Relaxed crystal structures

CrWF7 (P42/mmc), relaxed in r2SCAN+U+rVV10:
{"group": "P4_2/mmc", "cell": {"a": 6.247, "c": 7.558}, "sites": [["Cr", "2a", 0, 0, 0], ["W", "2c", 0, 0.5, 0], ["F", "2e", 0, 0, 0.25], ["F", "4i", 0, 0.5, 0.2513], ["F", "8q", 0.1945, 0.2392, 0]]}

CrWF7 (C2/c), relaxed in r2SCAN+U+rVV10:
{"group": "C2/c", "cell": {"a": 13.258, "b": 6.468, "c": 7.177, "beta": 122.73}, "sites": [["Cr", "4a", 0, 0, 0], ["W", "4c", 0.25, 0.25, 0], ["F", "4e", 0, 0.0961, 0.25], ["F", "8f", 0.11, 0.2104, 0.6784], ["F", "8f", 0.1307, 0.1866, 0.0799], ["F", "8f", 0.21, 0.4653, 0.4718]]}

CrWF7 (C2221), relaxed in r2SCAN+U+rVV10:
{"group": "C222_1", "cell": {"a": 19.21, "b": 4.879, "c": 4.593}, "sites": [["Cr", "4a", 0.9298, 0, 0], ["W", "4a", 0.6485, 0, 0], ["F", "4b", 0, 0.8474, 0.25], ["F", "8c", 0.9284, 0.3219, 0.2465], ["F", "8c", 0.8604, 0.8407, 0.2392], ["F", "8c", 0.7885, 0.331, 0.2518]]}

CrWF7 (P-1), relaxed in r2SCAN+U+rVV10:
{"group": "P-1", "cell": {"a": 5.072, "b": 5.296, "c": 18.407, "alpha": 75.07, "beta": 90.4, "gamma": 89.61}, "sites": [["Cr", "1a", 0, 0, 0], ["Cr", "1e", 0.5, 0.5, 0], ["Cr", "2i", 0.502, 0.3942, 0.2023], ["W", "2i", 0.0015, 0.8909, 0.2069], ["W", "2i", 0.2501, 0.0482, 0.3925], ["F", "2i", 0.2986, 0.183, 0.0263], ["F", "2i", 0.7989, 0.3187, 0.9743], ["F", "2i", 0.8676, 0.9334, 0.0989], ["F", "2i", 0.6264, 0.4358, 0.1015], ["F", "2i", 0.1837, 0.2496, 0.1768], ["F", "2i", 0.8168, 0.5361, 0.2304], ["F", "2i", 0.6561, 0.0559, 0.2317], ["F", "2i", 0.3421, 0.7307, 0.1758], ["F", "2i", 0.1113, 0.8455, 0.3186], ["F", "2i", 0.3849, 0.343, 0.3039], ["F", "2i", 0.9422, 0.2357, 0.3693], ["F", "2i", 0.5553, 0.8754, 0.3822], ["F", "2i", 0.3935, 0.2361, 0.4554], ["F", "2i", 0.1036, 0.7936, 0.4699]]}

CrWF7 (P-1), relaxed in r2SCAN+U+rVV10:
{"group": "P-1", "cell": {"a": 5.029, "b": 5.314, "c": 25.685, "alpha": 87.77, "beta": 87.03, "gamma": 90.16}, "sites": [["Cr", "1a", 0, 0, 0], ["Cr", "1e", 0.5, 0.5, 0], ["Cr", "2i", 0.4597, 0.5547, 0.1397], ["Cr", "2i", -0.0878, 0.1226, 0.2835], ["W", "2i", -0.0393, 0.0553, 0.1418], ["W", "2i", 0.4125, 0.628, 0.2836], ["W", "2i", 0.6124, 0.9193, 0.4209], ["F", "2i", 0.2932, 0.2033, 0.0194], ["F", "2i", 0.805, 0.2985, 0.9822], ["F", "2i", 0.8338, 1.0078, 0.0681], ["F", "2i", 0.6116, 0.5168, 0.0701], ["F", "2i", 0.1462, 0.391, 0.1192], ["F", "2i", 0.7695, 0.719, 0.1623], ["F", "2i", 0.6114, 0.2414, 0.1616], ["F", "2i", 0.3083, 0.871, 0.1197], ["F", "2i", 0.0877, 0.1027, 0.2162], ["F", "2i", 0.2971, 0.585, 0.2084], ["F", "2i", 0.6091, 0.9557, 0.2587], ["F", "2i", 0.2152, 0.2966, 0.3066], ["F", "2i", 0.0619, 0.8073, 0.3019], ["F", "2i", 0.7584, 0.4374, 0.2639], ["F", "2i", 0.5044, 0.7012, 0.3599], ["F", "2i", 0.737, 0.1169, 0.3519], ["F", "2i", 0.3066, 1.0865, 0.4032], ["F", "2i", -0.0861, 0.7481, 0.4018], ["F", "2i", 0.7155, 0.2344, 0.4392], ["F", "2i", 0.375, 0.687, 0.4504], ["F", "2i", 0.7339, 0.8632, 0.4876]]}

CrWF7 (P-1), relaxed in r2SCAN+U+rVV10:
{"group": "P-1", "cell": {"a": 5.068, "b": 5.257, "c": 17.788, "alpha": 93.45, "beta": 90.5, "gamma": 89.93}, "sites": [["W", "1a", 0, 0, 0], ["W", "1e", 0.5, 0.5, 0], ["Cr", "2i", 0.0027, 0.159, 0.2083], ["Cr", "2i", 0.5072, 0.6599, 0.208], ["W", "2i", 0.2527, 0.4689, 0.3916], ["F", "2i", 0.3465, 0.1701, 0.0389], ["F", "2i", 0.8448, 0.3306, 0.9612], ["F", "2i", 0.8766, 0.1176, 0.1069], ["F", "2i", 0.6288, 0.622, 0.1067], ["F", "2i", 0.2013, 0.4541, 0.185], ["F", "2i", 0.8106, 0.8639, 0.232], ["F", "2i", 0.6993, 0.3628, 0.2305], ["F", "2i", 0.3073, 0.9546, 0.1852], ["F", "2i", 0.1095, 0.2018, 0.3116], ["F", "2i", 0.4037, 0.6944, 0.3112], ["F", "2i", 0.95, 0.6418, 0.3702], ["F", "2i", 0.5539, 0.2811, 0.3771], ["F", "2i", 0.3971, 0.7061, 0.4616], ["F", "2i", 0.1, 0.2734, 0.463]]}

CrWF7 (P-1), relaxed in r2SCAN+U+rVV10:
{"group": "P-1", "cell": {"a": 4.954, "b": 5.394, "c": 34.769, "alpha": 89.5, "beta": 91.36, "gamma": 89.76}, "sites": [["Cr", "1a", 0, 0, 0], ["Cr", "1e", 0.5, 0.5, 0], ["Cr", "2i", 0.5147, 0.5743, 0.1027], ["Cr", "2i", 0.0377, 0.1627, 0.2095], ["Cr", "2i", 0.5313, 0.747, 0.3144], ["W", "2i", 0.0169, 0.0745, 0.1045], ["W", "2i", 0.5358, 0.6623, 0.2082], ["W", "2i", 0.045, 0.2476, 0.3166], ["W", "2i", 0.7362, 0.7978, 0.4481], ["F", "2i", 0.3008, 0.2082, 0.0141], ["F", "2i", 0.7984, 0.2939, 0.9863], ["F", "2i", 0.8569, 0.0219, 0.0501], ["F", "2i", 0.6438, 0.5241, 0.0515], ["F", "2i", 0.1916, 0.4044, 0.088], ["F", "2i", 0.8345, 0.7445, 0.1194], ["F", "2i", 0.6749, 0.268, 0.1197], ["F", "2i", 0.3558, 0.884, 0.0874], ["F", "2i", 0.1799, 0.1192, 0.1595], ["F", "2i", 0.3745, 0.6209, 0.1529], ["F", "2i", 0.7181, 0.9925, 0.193], ["F", "2i", 0.3583, 0.3336, 0.2249], ["F", "2i", 0.1956, 0.8537, 0.2251], ["F", "2i", 0.8776, 0.4692, 0.1928], ["F", "2i", 0.683, 0.7019, 0.2632], ["F", "2i", 0.903, 0.215, 0.2608], ["F", "2i", 0.2163, 0.5546, 0.2969], ["F", "2i", 0.8607, 0.9318, 0.325], ["F", "2i", 0.7084, 0.4438, 0.3305], ["F", "2i", 0.3662, 0.0532, 0.2965], ["F", "2i", 0.1658, 0.3025, 0.3662], ["F", "2i", 0.3839, 0.7979, 0.3594], ["F", "2i", 0.5871, 0.5094, 0.4298], ["F", "2i", 0.8814, 0.856, 0.4005], ["F", "2i", 0.4299, 0.9717, 0.4339], ["F", "2i", -0.1076, 0.088, 0.4649], ["F", "2i", 0.404, 0.2565, 0.5041], ["F", "2i", 1.0435, 0.6258, 0.4631]]}

CrWF7 (P21), relaxed in r2SCAN+U+rVV10:
{"group": "P2_1", "cell": {"a": 5.3, "b": 5.054, "c": 17.786, "beta": 93.96}, "sites": [["Cr", "2a", 0.7489, 0.0018, -0.0019], ["Cr", "2a", 0.3703, 0.5, 0.2038], ["W", "2a", 0.8713, -0.0015, 0.206], ["W", "2a", 0.2243, 0.2457, 0.3942], ["F", "2a", 0.9603, 0.3001, 0.0263], ["F", "2a", 0.5374, 0.7016, 0.9735], ["F", "2a", 0.7947, 0.8665, 0.0975], ["F", "2a", 0.3018, 0.6302, 0.1031], ["F", "2a", 0.1975, 0.1809, 0.1758], ["F", "2a", 0.5434, 0.8164, 0.233], ["F", "2a", 0.0633, 0.6524, 0.2314], ["F", "2a", 0.677, 0.3422, 0.1769], ["F", "2a", 0.9487, 0.1005, 0.3182], ["F", "2a", 0.4273, 0.3783, 0.3058], ["F", "2a", 0.3941, 0.9399, 0.3752], ["F", "2a", 0.041, 0.5501, 0.3792], ["F", "2a", 0.4702, 0.3967, 0.4603], ["F", "2a", 0.0405, 0.1013, 0.469]]}

CrReF7 (C2221), relaxed in r2SCAN+U+rVV10:
{"group": "C222_1", "cell": {"a": 19.02, "b": 4.869, "c": 4.607}, "sites": [["Cr", "4a", 0.9292, 0, 0], ["Re", "4a", 0.6463, 0, 0], ["F", "4b", 0, 0.8472, 0.25], ["F", "8c", 0.929, 0.3217, 0.2424], ["F", "8c", 0.8601, 0.8312, 0.2474], ["F", "8c", 0.7899, 0.3262, 0.2552]]}

CrReF7 (P21), relaxed in r2SCAN+U+rVV10:
{"group": "P2_1", "cell": {"a": 5.352, "b": 5.088, "c": 17.694, "beta": 94.96}, "sites": [["Cr", "2a", 0.7485, 0, -0.002], ["Cr", "2a", 0.3775, 0.5018, 0.2055], ["Re", "2a", 0.8793, -0.0003, 0.2058], ["Re", "2a", 0.235, 0.2479, 0.3937], ["F", "2a", 0.9647, 0.2954, 0.0263], ["F", "2a", 0.5352, 0.7006, 0.9737], ["F", "2a", 0.7992, 0.8678, 0.1014], ["F", "2a", 0.306, 0.6297, 0.1027], ["F", "2a", 0.1888, 0.1649, 0.1772], ["F", "2a", 0.5703, 0.8351, 0.2326], ["F", "2a", 0.0586, 0.6732, 0.2313], ["F", "2a", 0.695, 0.3238, 0.1776], ["F", "2a", 0.96, 0.1204, 0.3109], ["F", "2a", 0.4356, 0.392, 0.3098], ["F", "2a", 0.4081, 0.9467, 0.3701], ["F", "2a", 0.0571, 0.56, 0.3806], ["F", "2a", 0.4778, 0.3705, 0.4655], ["F", "2a", 0.0556, 0.1075, 0.4675]]}

CrWF7 (P-1), relaxed in r2SCAN+U+rVV10:
{"group": "P-1", "cell": {"a": 4.872, "b": 5.306, "c": 19.472, "alpha": 88.11, "beta": 82.84, "gamma": 62.67}, "sites": [["Cr", "1a", 0, 0, 0], ["Cr", "1h", 0.5, 0.5, 0.5], ["Cr", "2i", 0.2393, 0.1225, 0.3978], ["W", "2i", 0.0018, 0.7445, 0.2858], ["W", "2i", 0.2722, 0.3783, 0.1115], ["F", "2i", -0.013, 0.9549, 0.7641], ["F", "2i", 0.019, 0.3024, 0.9471], ["F", "2i", 0.0278, 0.5741, 0.6551], ["F", "2i", 0.0317, 0.4394, 0.8013], ["F", "2i", 0.0345, 0.908, 0.377], ["F", "2i", 0.0357, 0.1788, 0.0809], ["F", "2i", 0.0598, 0.7184, 0.5225], ["F", "2i", 0.4281, 0.4957, 0.272], ["F", "2i", 0.4361, 0.3449, 0.4198], ["F", "2i", 0.435, 0.6276, 0.1254], ["F", "2i", 0.4408, 0.7837, 0.98], ["F", "2i", 0.4646, 0.0533, 0.6833], ["F", "2i", 0.4651, 0.923, 0.8389], ["F", "2i", 0.4923, 0.188, 0.5508]]}

CrF3 (P6322), relaxed in r2SCAN+U+rVV10:
{"group": "P6_322", "cell": {"a": 4.719, "c": 4.491}, "sites": [["Cr", "2c", "1/3", "2/3", 0.25], ["F", "6g", 0.3437, 0, 0]]}
